Relaxed surfaces of Rb2Cu5Te5 (Cmcm)

Miller indices refer to the conventional cell with roughly a = 4.1 Å, b = 17.1 Å, c = 18.7 Å. A slab's termination, or an adsorbate's site, needn't be the most stable one. Unless it was free, the lattice is the bulk crystal's, which may come from another functional.

A (023) slab (20 Cu, 8 Rb and 20 Te atoms), relaxed in r2SCAN:
48
Lattice="4.1372 0 0 2.0686 31.2398 0 0 0 27.4386" pbc="T T F"
Te 4.137 27.855 8.394
Te 2.069 23.858 8.477
Cu 2.069 26.451 8.473
Rb 4.137 20.893 9.249
Cu 4.137 25.27 9.194
Te 2.069 17.827 9.895
Cu 4.137 16.472 10.29
Te 4.137 13.885 10.428
Te 2.069 2.136 10.546
Rb 2.069 30.178 10.452
Cu 2.069 15.382 11.135
Cu 2.069 24.358 11.055
Cu 4.137 3.086 11.747
Cu 2.069 4.435 11.72
Te 4.137 25.801 11.794
Te 4.137 5.8 12.19
Rb 2.069 8.982 12.16
Te 2.069 21.961 12.188
Cu 4.137 23.436 12.745
Cu 4.137 14.714 12.856
Te 4.137 12.101 12.953
Rb 4.137 18.76 12.991
Cu 2.069 1.762 13.151
Te 4.137 30.343 13.539
Te 2.069 15.78 13.9
Cu 2.069 13.122 14.287
Rb 2.069 27.363 14.448
Te 4.137 2.783 14.486
Cu 4.137 0.17 14.582
Cu 2.069 22.687 14.693
Te 4.137 9.084 15.249
Rb 2.069 5.901 15.279
Te 4.137 24.163 15.25
Te 2.069 20.322 15.645
Cu 2.069 10.449 15.719
Cu 4.137 11.797 15.691
Cu 4.137 30.742 16.304
Cu 4.137 21.765 16.384
Te 2.069 12.747 16.892
Te 4.137 0.999 17.01
Rb 4.137 15.945 16.986
Cu 2.069 29.652 17.148
Te 4.137 28.296 17.544
Cu 2.069 20.853 18.245
Rb 2.069 25.23 18.189
Te 2.069 18.268 19.045
Cu 4.137 19.673 18.966
Te 4.137 22.266 18.961

A (023) slab with H added as an adsorbate (40 Cu, 1 H, 16 Rb and 40 Te atoms), relaxed in r2SCAN with the first 48 atoms held:
97
Lattice="8.2743 0 0 2.0686 31.2398 0 0 0 27.4386" pbc="T T F"
Te 4.137 27.855 7.144
Te 8.274 27.855 7.144
Te 2.069 23.858 7.227
Te 6.206 23.858 7.227
Cu 2.069 26.451 7.223
Cu 6.206 26.451 7.223
Cu 4.137 25.27 7.944
Cu 8.274 25.27 7.944
Rb 4.137 20.893 7.999
Rb 8.274 20.893 7.999
Te 2.069 17.827 8.645
Te 6.206 17.827 8.645
Cu 4.137 16.472 9.04
Cu 8.274 16.472 9.04
Te 4.137 13.885 9.178
Te 8.274 13.885 9.178
Rb 2.069 30.178 9.202
Rb 6.206 30.178 9.202
Te 2.069 2.136 9.296
Te 6.206 2.136 9.296
Cu 2.069 24.358 9.805
Cu 6.206 24.358 9.805
Cu 2.069 15.382 9.885
Cu 6.206 15.382 9.885
Cu 4.137 3.086 10.497
Cu 8.274 3.086 10.497
Cu 2.069 4.435 10.47
Cu 6.206 4.435 10.47
Te 4.137 25.801 10.544
Te 8.274 25.801 10.544
Te 4.137 5.8 10.94
Te 8.274 5.8 10.94
Rb 2.069 8.982 10.91
Rb 6.206 8.982 10.91
Te 2.069 21.961 10.938
Te 6.206 21.961 10.938
Cu 4.137 23.436 11.495
Cu 8.274 23.436 11.495
Cu 4.137 14.714 11.606
Cu 8.274 14.714 11.606
Te 4.137 12.101 11.703
Te 8.274 12.101 11.703
Rb 4.137 18.76 11.741
Rb 8.274 18.76 11.741
Cu 2.069 1.762 11.901
Cu 6.206 1.762 11.901
Te 4.137 30.343 12.289
Te 8.274 30.343 12.289
Te 6.206 15.782 12.646
Te 2.069 15.779 12.66
Cu 2.069 13.117 13.042
Cu 6.206 13.119 13.044
Te 4.137 2.784 13.235
Te 8.274 2.784 13.235
Rb 2.069 27.362 13.199
Rb 6.206 27.355 13.198
Cu 4.137 0.167 13.335
Cu 8.274 0.168 13.335
Cu 6.206 22.704 13.432
Cu 2.069 22.633 13.469
Rb 2.069 5.9 14.025
Rb 6.206 5.901 14.025
Te 4.136 9.075 13.99
Te 8.276 9.075 13.99
Te 4.124 24.139 14.003
Te 8.288 24.139 14.003
Cu 4.136 11.792 14.431
Cu 8.275 11.792 14.431
Te 6.206 20.346 14.384
Cu 2.069 10.437 14.472
Cu 6.206 10.434 14.466
Te 2.069 20.269 14.455
Cu 4.137 30.752 15.047
Cu 8.274 30.752 15.047
Cu 4.139 21.738 15.219
Cu 8.273 21.738 15.219
Te 2.069 12.734 15.648
Te 6.206 12.723 15.651
Rb 4.184 15.859 15.701
Rb 8.227 15.859 15.701
Te 4.137 1.01 15.76
Te 8.274 1.011 15.759
Cu 2.068 29.662 15.893
Cu 6.206 29.661 15.892
Te 4.137 28.309 16.295
Te 8.275 28.309 16.295
Cu 6.206 20.941 16.95
Rb 2.069 25.254 16.909
Rb 6.206 25.261 16.887
Cu 2.068 21.071 16.954
Cu 4.145 19.749 17.583
Cu 8.266 19.749 17.583
Te 2.068 18.313 17.764
Te 6.206 18.301 17.773
Te 4.163 22.324 17.795
Te 8.249 22.324 17.795
H 2.069 18.091 19.418

A (023) slab with H added as an adsorbate (40 Cu, 1 H, 16 Rb and 40 Te atoms), relaxed in r2SCAN with the first 48 atoms held:
97
Lattice="8.2743 0 0 2.0686 31.2398 0 0 0 27.4386" pbc="T T F"
Te 4.137 27.855 7.144
Te 8.274 27.855 7.144
Te 2.069 23.858 7.227
Te 6.206 23.858 7.227
Cu 2.069 26.451 7.223
Cu 6.206 26.451 7.223
Cu 4.137 25.27 7.944
Cu 8.274 25.27 7.944
Rb 4.137 20.893 7.999
Rb 8.274 20.893 7.999
Te 2.069 17.827 8.645
Te 6.206 17.827 8.645
Cu 4.137 16.472 9.04
Cu 8.274 16.472 9.04
Te 4.137 13.885 9.178
Te 8.274 13.885 9.178
Rb 2.069 30.178 9.202
Rb 6.206 30.178 9.202
Te 2.069 2.136 9.296
Te 6.206 2.136 9.296
Cu 2.069 24.358 9.805
Cu 6.206 24.358 9.805
Cu 2.069 15.382 9.885
Cu 6.206 15.382 9.885
Cu 4.137 3.086 10.497
Cu 8.274 3.086 10.497
Cu 2.069 4.435 10.47
Cu 6.206 4.435 10.47
Te 4.137 25.801 10.544
Te 8.274 25.801 10.544
Te 4.137 5.8 10.94
Te 8.274 5.8 10.94
Rb 2.069 8.982 10.91
Rb 6.206 8.982 10.91
Te 2.069 21.961 10.938
Te 6.206 21.961 10.938
Cu 4.137 23.436 11.495
Cu 8.274 23.436 11.495
Cu 4.137 14.714 11.606
Cu 8.274 14.714 11.606
Te 4.137 12.101 11.703
Te 8.274 12.101 11.703
Rb 4.137 18.76 11.741
Rb 8.274 18.76 11.741
Cu 2.069 1.762 11.901
Cu 6.206 1.762 11.901
Te 4.137 30.343 12.289
Te 8.274 30.343 12.289
Te 6.206 15.786 12.64
Te 2.068 15.782 12.653
Cu 2.068 13.118 13.044
Cu 6.206 13.12 13.045
Te 4.137 2.782 13.237
Te 8.274 2.782 13.237
Rb 6.206 27.345 13.201
Rb 2.069 27.355 13.202
Cu 4.137 0.166 13.335
Cu 8.274 0.166 13.336
Cu 6.206 22.69 13.436
Cu 2.069 22.573 13.488
Rb 2.068 5.91 14.023
Rb 6.206 5.911 14.024
Te 4.135 9.099 13.995
Te 8.275 9.098 13.996
Te 4.116 24.112 14.01
Te 8.297 24.112 14.009
Cu 4.136 11.822 14.435
Cu 8.275 11.823 14.435
Te 6.207 20.325 14.375
Cu 2.068 10.471 14.457
Cu 6.205 10.468 14.454
Te 2.07 20.215 14.505
Cu 4.138 30.743 15.046
Cu 8.274 30.743 15.046
Cu 4.136 21.714 15.202
Cu 8.277 21.715 15.2
Te 2.068 12.763 15.656
Te 6.205 12.753 15.657
Rb 4.178 15.91 15.67
Rb 8.23 15.905 15.67
Te 4.137 1.002 15.761
Te 8.274 1.003 15.761
Cu 2.069 29.654 15.892
Cu 6.206 29.651 15.892
Te 4.136 28.298 16.295
Te 8.276 28.298 16.294
Rb 2.069 25.228 16.918
Rb 6.207 25.253 16.886
Cu 6.207 20.855 16.956
Cu 2.07 20.962 16.998
H 2.071 17.246 17.485
Cu 4.158 19.711 17.745
Cu 8.255 19.712 17.748
Te 6.207 18.244 17.762
Te 4.176 22.287 17.766
Te 8.239 22.287 17.764
Te 2.069 18.557 18.54

A (130) slab with H added as an adsorbate (30 Cu, 1 H, 12 Rb and 30 Te atoms), relaxed in r2SCAN with the first 36 atoms held:
73
Lattice="10.3501 0 0 0 18.9316 0 0 0 25.5722" pbc="T T F"
Te 6.764 14.199 7.354
Te 0.751 12.619 7.63
Te 0.751 15.779 7.63
Cu 9.206 14.199 7.784
Te 7.303 9.862 7.889
Rb 4.167 11.728 7.905
Rb 4.167 16.67 7.905
Te 7.303 18.535 7.889
Cu 9.693 10.637 8.058
Cu 9.693 17.761 8.058
Rb 4.485 2.217 8.309
Rb 4.485 7.249 8.309
Te 1.258 0.426 8.527
Te 1.258 9.039 8.527
Cu 0.287 2.736 8.584
Te 8.103 3.167 8.569
Te 8.103 6.299 8.569
Cu 0.287 6.73 8.584
Cu 7.834 12.248 8.744
Cu 7.834 16.149 8.744
Te 1.838 4.733 8.797
Cu 9.107 0.874 9.411
Cu 9.107 8.592 9.411
Cu 9.739 4.733 9.867
Cu 6.495 14.199 9.946
Cu 7.222 10.239 10.459
Cu 7.222 18.158 10.459
Te 4.037 14.199 10.655
Te 4.721 9.912 11.098
Te 4.721 18.485 11.098
Cu 8.188 2.824 11.189
Cu 8.188 6.642 11.189
Rb 1.354 11.727 11.238
Rb 1.354 16.67 11.238
Te 8.068 12.632 11.31
Te 8.068 15.765 11.31
Rb 1.986 2.219 11.78
Te 5.616 3.18 11.758
Te 5.603 6.321 11.772
Rb 1.974 7.205 11.903
Cu 5.495 12.294 11.867
Cu 5.496 16.108 11.901
Te 8.956 0.458 11.981
Te 8.996 9.042 11.97
Te 9.668 4.732 12.422
Cu 6.454 0.781 12.594
Cu 6.5 8.746 12.62
Cu 7.207 4.711 13.097
Cu 3.929 14.182 13.205
Cu 4.508 10.261 13.656
Cu 4.619 18.03 13.661
Cu 6.073 6.756 14.262
Te 1.493 14.18 14.269
Cu 5.513 2.891 14.405
Cu 3.037 12.17 14.511
Te 5.568 12.61 14.486
Te 5.584 15.722 14.518
Cu 3.048 16.197 14.465
Te 2.03 18.496 14.559
Te 2.128 9.82 14.693
Rb 9.218 11.699 14.747
Rb 9.172 16.713 14.766
Rb 9.429 7.299 15.087
Te 6.433 0.509 15.151
Cu 3.987 0.964 15.171
Rb 9.656 2.31 15.181
Te 6.287 9.158 15.218
Te 2.863 3.208 15.26
Cu 3.933 8.061 15.253
Cu 4.459 5.166 15.481
H 4.918 6.775 15.494
Te 6.928 4.7 15.686
Te 2.292 6.261 15.967

A (130) slab with H added as an adsorbate (30 Cu, 1 H, 12 Rb and 30 Te atoms), relaxed in r2SCAN with the first 36 atoms held:
73
Lattice="10.3501 0 0 0 18.9316 0 0 0 25.5722" pbc="T T F"
Te 6.764 14.199 7.354
Te 0.751 12.619 7.63
Te 0.751 15.779 7.63
Cu 9.206 14.199 7.784
Te 7.303 9.862 7.889
Rb 4.167 11.728 7.905
Rb 4.167 16.67 7.905
Te 7.303 18.535 7.889
Cu 9.693 10.637 8.058
Cu 9.693 17.761 8.058
Rb 4.485 2.217 8.309
Rb 4.485 7.249 8.309
Te 1.258 0.426 8.527
Te 1.258 9.039 8.527
Cu 0.287 2.736 8.584
Te 8.103 3.167 8.569
Te 8.103 6.299 8.569
Cu 0.287 6.73 8.584
Cu 7.834 12.248 8.744
Cu 7.834 16.149 8.744
Te 1.838 4.733 8.797
Cu 9.107 0.874 9.411
Cu 9.107 8.592 9.411
Cu 9.739 4.733 9.867
Cu 6.495 14.199 9.946
Cu 7.222 10.239 10.459
Cu 7.222 18.158 10.459
Te 4.037 14.199 10.655
Te 4.721 9.912 11.098
Te 4.721 18.485 11.098
Cu 8.188 2.824 11.189
Cu 8.188 6.642 11.189
Rb 1.354 11.727 11.238
Rb 1.354 16.67 11.238
Te 8.068 12.632 11.31
Te 8.068 15.765 11.31
Rb 1.906 2.194 11.747
Rb 1.905 7.273 11.747
Te 5.589 3.111 11.765
Te 5.588 6.359 11.767
Cu 5.492 12.291 11.896
Cu 5.492 16.108 11.898
Te 8.96 0.446 11.974
Te 8.959 9.019 11.975
Te 9.538 4.732 12.487
Cu 6.456 0.766 12.65
Cu 6.456 8.702 12.654
Cu 7.068 4.736 13.239
Cu 3.934 14.2 13.197
Cu 4.43 4.734 13.562
Cu 4.601 10.381 13.639
Cu 4.603 18.019 13.638
Te 1.507 14.202 14.3
Cu 5.745 2.708 14.421
Cu 5.74 6.762 14.426
Cu 3.058 12.2 14.495
Te 5.591 12.663 14.518
Te 5.592 15.735 14.52
Cu 3.06 16.202 14.496
Te 2.063 9.9 14.621
Te 2.064 18.502 14.621
Rb 9.208 11.718 14.751
Rb 9.207 16.684 14.752
Rb 9.687 2.228 15.119
Te 3.031 3.213 15.12
Te 3.031 6.256 15.118
Rb 9.684 7.242 15.116
Te 6.498 0.363 15.214
Cu 4.065 0.927 15.21
Cu 4.062 8.542 15.214
Te 6.496 9.109 15.215
Te 6.646 4.735 15.88
H 8.336 4.736 16.054

A (130) slab with H added as an adsorbate (30 Cu, 1 H, 12 Rb and 30 Te atoms), relaxed in r2SCAN with the first 36 atoms held:
73
Lattice="10.3501 0 0 0 18.9316 0 0 0 25.5722" pbc="T T F"
Te 6.764 14.199 7.354
Te 0.751 12.619 7.63
Te 0.751 15.779 7.63
Cu 9.206 14.199 7.784
Te 7.303 9.862 7.889
Rb 4.167 11.728 7.905
Rb 4.167 16.67 7.905
Te 7.303 18.535 7.889
Cu 9.693 10.637 8.058
Cu 9.693 17.761 8.058
Rb 4.485 2.217 8.309
Rb 4.485 7.249 8.309
Te 1.258 0.426 8.527
Te 1.258 9.039 8.527
Cu 0.287 2.736 8.584
Te 8.103 3.167 8.569
Te 8.103 6.299 8.569
Cu 0.287 6.73 8.584
Cu 7.834 12.248 8.744
Cu 7.834 16.149 8.744
Te 1.838 4.733 8.797
Cu 9.107 0.874 9.411
Cu 9.107 8.592 9.411
Cu 9.739 4.733 9.867
Cu 6.495 14.199 9.946
Cu 7.222 10.239 10.459
Cu 7.222 18.158 10.459
Te 4.037 14.199 10.655
Te 4.721 9.912 11.098
Te 4.721 18.485 11.098
Cu 8.188 2.824 11.189
Cu 8.188 6.642 11.189
Rb 1.354 11.727 11.238
Rb 1.354 16.67 11.238
Te 8.068 12.632 11.31
Te 8.068 15.765 11.31
Rb 1.941 7.308 11.683
Rb 2.042 2.339 11.798
Te 5.62 3.155 11.775
Te 5.631 6.292 11.76
Cu 5.503 12.281 11.884
Cu 5.504 16.079 11.855
Te 8.996 0.44 11.977
Te 8.954 9.012 11.996
Te 9.664 4.744 12.421
Cu 6.504 0.724 12.569
Cu 6.47 8.742 12.584
Cu 7.219 4.817 13.092
Cu 3.994 14.205 13.225
Cu 4.547 10.238 13.716
Cu 4.622 18.194 13.721
Cu 6.252 2.723 14.223
Te 1.532 14.228 14.259
Cu 5.463 6.33 14.442
Cu 3.026 12.179 14.441
Cu 3.069 16.269 14.422
Te 2.018 9.884 14.543
Te 5.548 12.552 14.512
Te 5.601 15.803 14.471
Te 2.147 18.641 14.508
Rb 9.153 11.676 14.743
Te 2.851 5.714 14.768
Rb 9.277 16.693 14.766
Cu 3.758 8.076 14.863
Te 6.564 0.381 15.141
Te 6.219 8.801 15.144
Rb 9.866 2.31 15.182
Rb 9.78 7.227 15.195
Cu 4.097 0.888 15.59
Te 7.097 4.677 15.679
Cu 4.607 4.352 15.869
Te 3.859 2.555 17.46
H 5.346 2.252 18.148

A (130) slab (30 Cu, 12 Rb and 30 Te atoms), relaxed in r2SCAN with the first 36 atoms held:
72
Lattice="10.3501 0 0 0 18.9316 0 0 0 25.5722" pbc="T T F"
Te 6.764 14.199 7.354
Te 0.751 12.619 7.63
Te 0.751 15.779 7.63
Cu 9.206 14.199 7.784
Te 7.303 9.862 7.889
Rb 4.167 11.728 7.905
Rb 4.167 16.67 7.905
Te 7.303 18.535 7.889
Cu 9.693 10.637 8.058
Cu 9.693 17.761 8.058
Rb 4.485 2.217 8.309
Rb 4.485 7.249 8.309
Te 1.258 0.426 8.527
Te 1.258 9.039 8.527
Cu 0.287 2.736 8.584
Te 8.103 3.167 8.569
Te 8.103 6.299 8.569
Cu 0.287 6.73 8.584
Cu 7.834 12.248 8.744
Cu 7.834 16.149 8.744
Te 1.838 4.733 8.797
Cu 9.107 0.874 9.411
Cu 9.107 8.592 9.411
Cu 9.739 4.733 9.867
Cu 6.495 14.199 9.946
Cu 7.222 10.239 10.459
Cu 7.222 18.158 10.459
Te 4.037 14.199 10.655
Te 4.721 9.912 11.098
Te 4.721 18.485 11.098
Cu 8.188 2.824 11.189
Cu 8.188 6.642 11.189
Rb 1.354 11.727 11.238
Rb 1.354 16.67 11.238
Te 8.068 12.632 11.31
Te 8.068 15.765 11.31
Rb 1.965 2.189 11.731
Te 5.623 3.187 11.743
Te 5.616 6.327 11.763
Rb 1.991 7.168 11.902
Cu 5.494 12.29 11.887
Cu 5.498 16.111 11.889
Te 8.948 0.457 11.987
Te 8.992 9.034 11.965
Te 9.659 4.729 12.416
Cu 6.448 0.803 12.594
Cu 6.495 8.741 12.613
Cu 7.196 4.713 13.106
Cu 3.954 14.202 13.206
Cu 4.559 10.308 13.669
Cu 4.6 18.069 13.676
Cu 6.041 6.757 14.262
Te 1.501 14.195 14.271
Cu 5.536 2.91 14.397
Cu 3.044 12.195 14.493
Te 5.575 12.619 14.506
Te 5.583 15.77 14.507
Cu 3.047 16.209 14.46
Te 2.112 9.865 14.585
Te 2.028 18.501 14.569
Rb 9.206 11.696 14.754
Rb 9.172 16.728 14.773
Cu 3.95 1.056 15.128
Te 2.821 3.287 15.081
Rb 9.489 7.272 15.13
Cu 4.009 8.183 15.052
Te 6.401 0.528 15.151
Rb 9.638 2.323 15.196
Te 6.357 9.126 15.204
Cu 4.518 5.092 15.404
Te 6.954 4.753 15.694
Te 2.471 6.377 15.751
